Relaxed surfaces of NaNbO3 (Pmc21)

Miller indices refer to the conventional cell with roughly a = 7.7 Å, b = 5.5 Å, c = 5.6 Å. A slab's termination, or an adsorbate's site, needn't be the most stable one. Unless it was free, the lattice is the bulk crystal's, which may come from another functional.

A (011) slab (12 Na, 12 Nb and 36 O atoms), relaxed in r2SCAN with the first 20 atoms held:
60
Lattice="7.7353 0 0 0 7.8413 0 0 0 25.1988" pbc="T T F"
O 3.868 2.691 11.33
O 1.682 0.912 11.354
O 6.053 0.912 11.354
O 0 6.526 11.435
Nb 1.938 2.724 11.768
Nb 5.797 2.724 11.768
Nb 1.938 6.694 11.819
Nb 5.797 6.694 11.819
O 0 3.105 11.941
O 3.868 7.131 11.856
O 2.202 4.842 11.985
O 5.534 4.842 11.985
O 2.202 2.535 13.618
O 5.534 2.535 13.618
Na 0 4.704 13.65
O 1.682 7.086 13.636
O 6.053 7.086 13.636
Na 0 0.868 13.736
Na 3.868 4.569 13.795
Na 3.868 0.721 13.868
O 0 2.915 7.326
O 1.931 4.901 7.303
O 5.804 4.901 7.303
O 3.868 6.949 7.311
O 3.868 2.968 7.654
Nb 1.988 6.692 7.828
Nb 5.747 6.692 7.828
O 0 6.877 7.764
O 1.929 0.986 7.889
O 5.806 0.986 7.889
Nb 1.897 2.885 7.853
Nb 5.838 2.885 7.853
O 1.72 3.242 9.623
O 6.015 3.242 9.623
O 2.207 6.485 9.616
O 5.529 6.485 9.616
Na 0 0.712 9.669
Na 3.868 0.761 9.845
Na 0 4.818 9.89
Na 3.868 4.684 10.009
O 1.662 4.776 15.325
O 6.074 4.776 15.325
O 3.868 6.565 15.289
O 0 2.531 15.412
O 3.868 3.179 15.816
Nb 1.947 6.611 15.817
Nb 5.788 6.611 15.817
Nb 1.93 2.777 15.867
Nb 5.805 2.777 15.867
O 0 6.987 15.939
O 2.195 0.862 15.951
O 5.541 0.862 15.951
Na 0 1.005 17.397
Na 3.868 0.386 17.579
O 1.678 3.074 17.628
O 6.057 3.074 17.628
Na 0 4.766 17.625
O 2.231 6.394 17.592
O 5.504 6.394 17.592
Na 3.868 4.651 17.742

A (010) slab (8 Na, 8 Nb and 24 O atoms), relaxed in r2SCAN with the first 16 atoms held:
40
Lattice="5.5785 0 0 0 7.7353 0 0 0 25.3818" pbc="T T F"
O 5.378 3.868 10.944
Nb 0.084 1.938 11.278
Nb 0.084 5.797 11.278
Na 2.786 0 11.374
Na 2.985 3.868 11.365
O 5.512 0 11.669
O 1.518 2.202 12.461
O 1.518 5.534 12.461
O 4.308 2.202 12.921
O 4.308 5.534 12.921
O 2.723 0 13.713
Na 5.576 0 14.008
Na 0.195 3.868 14.017
Nb 2.873 1.938 14.104
Nb 2.873 5.797 14.104
O 2.588 3.868 14.438
O 4.39 2.005 7.599
O 4.39 5.731 7.599
Na 0.082 0 8.178
O 2.492 0 8.172
Na 0.072 3.868 8.471
O 2.447 3.868 8.519
Nb 2.947 1.901 8.623
Nb 2.947 5.834 8.623
O 0.979 1.731 9.659
O 0.979 6.004 9.659
O 3.76 1.752 10.259
O 3.76 5.983 10.259
O 0.971 1.752 15.123
O 0.971 5.983 15.123
O 3.768 1.731 15.723
O 3.768 6.004 15.723
Nb 0.158 1.901 16.758
Nb 0.158 5.834 16.758
Na 2.861 3.868 16.911
O 5.236 3.868 16.863
Na 2.871 0 17.203
O 5.281 0 17.21
O 1.601 2.005 17.783
O 1.601 5.731 17.783

A (210) slab (16 Na, 16 Nb and 48 O atoms), relaxed in r2SCAN:
80
Lattice="5.5785 0 0 0 13.4647 0 0 0 27.6576" pbc="T T F"
O 3.087 2.652 6.946
O 2.986 9.521 7.181
Na 3.594 4.894 7.628
Na 3.116 11.657 8.013
O 5.42 12.004 8.222
Nb 2.712 2.037 8.548
O 0.136 4.932 8.596
Nb 2.718 8.467 8.564
O 3.924 7.042 8.741
O 0.941 7.828 8.669
O 1.009 1.238 8.837
O 3.951 0.813 9.242
O 2.914 3.549 9.623
Nb 0.082 13.083 9.604
Nb 0.086 6.326 9.7
Na 5.422 3.058 9.927
Na 0.083 9.956 9.867
O 2.877 9.621 10.033
O 1.685 12.246 10.266
O 4.439 11.921 10.726
O 1.635 5.891 10.758
O 4.401 5.487 11.024
O 5.406 8.022 11.236
O 0.055 0.803 11.563
Na 2.973 0.878 11.568
Nb 2.87 4.446 11.557
Nb 2.882 11.144 11.566
Na 3.045 7.658 11.668
O 1.154 3.353 11.858
O 3.946 2.961 12.142
O 1.137 10.292 12.194
O 3.907 9.918 12.591
Nb 0.122 2.106 12.883
Nb 0.089 8.827 12.877
Na 0.058 12.292 12.946
O 2.773 12.464 12.89
Na 0.24 5.577 13.025
O 2.697 5.229 13.256
O 1.562 7.808 13.546
O 4.372 7.442 13.784
O 1.583 1.379 13.873
O 4.351 1.013 14.111
O 5.486 3.593 14.401
Na 3.029 3.244 14.633
Na 2.847 9.993 14.712
Nb 2.912 6.715 14.775
O 5.563 9.822 14.767
Nb 2.879 13.459 14.781
O 1.118 12.367 15.066
O 1.156 5.86 15.515
O 3.926 11.994 15.464
O 3.944 5.468 15.799
Na 0.256 1.163 15.99
Nb 0.081 4.375 16.1
Na 0.184 7.943 16.089
O 2.844 8.018 16.095
Nb 0.093 11.142 16.091
O 2.617 0.799 16.422
O 1.612 3.334 16.634
O 4.424 2.93 16.899
O 1.65 10.365 16.932
O 4.474 10.04 17.392
O 0.088 12.665 17.625
Na 2.633 5.764 17.731
Na 2.872 12.329 17.791
Nb 2.875 2.495 17.958
O 0.125 5.272 18.034
Nb 2.871 9.203 18.054
O 1.162 8.008 18.415
O 3.798 7.583 18.821
O 1.135 1.779 18.917
O 3.73 0.993 18.988
Nb 5.507 0.354 19.094
O 2.925 3.889 19.062
Nb 5.502 6.784 19.11
O 2.631 10.282 19.436
Na 0.327 10.628 19.645
Na 0.804 3.927 20.03
O 0.196 12.765 20.477
O 0.298 6.169 20.712

A (100) slab (8 Na, 8 Nb and 24 O atoms), relaxed in r2SCAN:
40
Lattice="5.5105 0 0 0 5.5785 0 0 0 30.2906" pbc="T T F"
O 3.686 5.551 7.245
Na 1.416 5.518 7.492
O 0.108 4.136 8.842
O 0.135 1.328 8.855
Nb 4.117 5.561 8.948
O 2.774 1.384 9.475
Nb 1.309 2.763 9.491
O 2.757 4.119 9.46
O 0.882 2.772 11.247
Na 4.022 2.793 11.165
Na 1.465 5.537 11.167
O 4.576 5.53 11.21
O 2.647 1.227 12.833
O 2.871 3.998 12.866
Nb 4.16 0.067 13.004
Nb 1.427 2.849 13.372
O 5.413 1.432 13.5
O 0.124 4.223 13.529
Na 4.221 2.942 15.14
O 3.673 5.45 15.126
Na 1.29 0.152 15.151
O 1.838 2.66 15.165
O 5.387 1.434 16.762
O 0.097 4.221 16.791
Nb 4.084 0.06 16.918
Nb 1.351 2.857 17.287
O 2.639 1.209 17.424
O 2.863 4.016 17.458
O 4.628 5.562 19.044
Na 1.489 0.003 19.126
O 0.935 2.741 19.08
Na 4.045 2.748 19.123
O 2.753 1.33 20.83
O 2.736 4.173 20.816
Nb 4.202 5.552 20.8
Nb 1.394 2.772 21.342
O 5.402 1.346 21.449
O 5.375 4.118 21.436
Na 4.095 2.729 22.798
O 1.825 2.761 23.045

A (100) slab (16 Na, 16 Nb and 48 O atoms), relaxed in r2SCAN:
80
Lattice="5.5785 0 0 0 11.0211 0 0 0 30.2906" pbc="T T F"
O 5.439 7.301 7.253
O 2.649 9.231 7.253
Na 2.941 6.942 7.376
Na 0.152 9.59 7.376
O 4.195 0.061 8.779
O 1.406 5.45 8.779
O 1.277 0.021 8.945
O 4.067 5.49 8.945
Nb 0.06 6.871 8.969
Nb 2.849 9.661 8.969
Nb 5.563 1.323 9.48
O 4.074 2.74 9.463
O 1.285 2.771 9.463
Nb 2.774 4.187 9.48
O 1.365 8.22 9.466
O 4.154 8.311 9.466
Na 2.866 7.042 11.04
Na 0.077 9.49 11.04
O 5.497 0.922 11.24
O 2.707 4.588 11.24
O 5.529 6.449 11.21
O 2.74 10.083 11.21
Na 2.732 1.419 11.259
Na 5.521 4.091 11.259
O 3.982 2.64 12.855
O 1.193 2.87 12.855
O 3.978 8.141 12.867
O 1.189 8.391 12.867
Nb 0.061 6.864 13.009
Nb 2.85 9.667 13.009
Nb 0.039 1.427 13.366
Nb 2.829 4.084 13.366
O 1.421 0.133 13.507
O 4.21 5.378 13.507
O 1.418 5.61 13.503
O 4.207 10.921 13.503
Na 2.933 6.825 15.031
Na 0.143 9.707 15.031
O 5.432 7.337 15.128
O 2.642 9.194 15.128
O 5.432 1.827 15.162
O 2.642 3.684 15.162
Na 2.933 1.314 15.26
Na 0.143 4.196 15.26
O 1.418 0.1 16.788
O 4.207 5.411 16.788
O 1.421 5.643 16.784
O 4.21 10.888 16.784
Nb 0.039 6.937 16.924
Nb 2.829 9.594 16.924
Nb 0.061 1.354 17.282
Nb 2.85 4.157 17.282
O 3.978 2.63 17.424
O 1.189 2.88 17.424
O 3.982 8.151 17.435
O 1.193 8.381 17.435
Na 2.732 6.93 19.032
Na 5.521 9.602 19.032
O 5.529 0.938 19.081
O 2.74 4.572 19.081
O 5.497 6.433 19.05
O 2.707 10.099 19.05
Na 2.866 1.531 19.251
Na 0.077 3.979 19.251
O 1.365 2.71 20.825
O 4.154 2.801 20.825
Nb 5.563 6.834 20.81
O 1.285 8.281 20.828
O 4.074 8.25 20.828
Nb 2.774 9.698 20.81
Nb 0.06 1.36 21.321
Nb 2.849 4.151 21.321
O 1.277 5.531 21.345
O 4.067 11 21.345
O 4.195 5.572 21.512
O 1.406 10.96 21.512
Na 2.941 1.431 22.915
Na 0.152 4.079 22.915
O 5.439 1.79 23.037
O 2.649 3.721 23.037
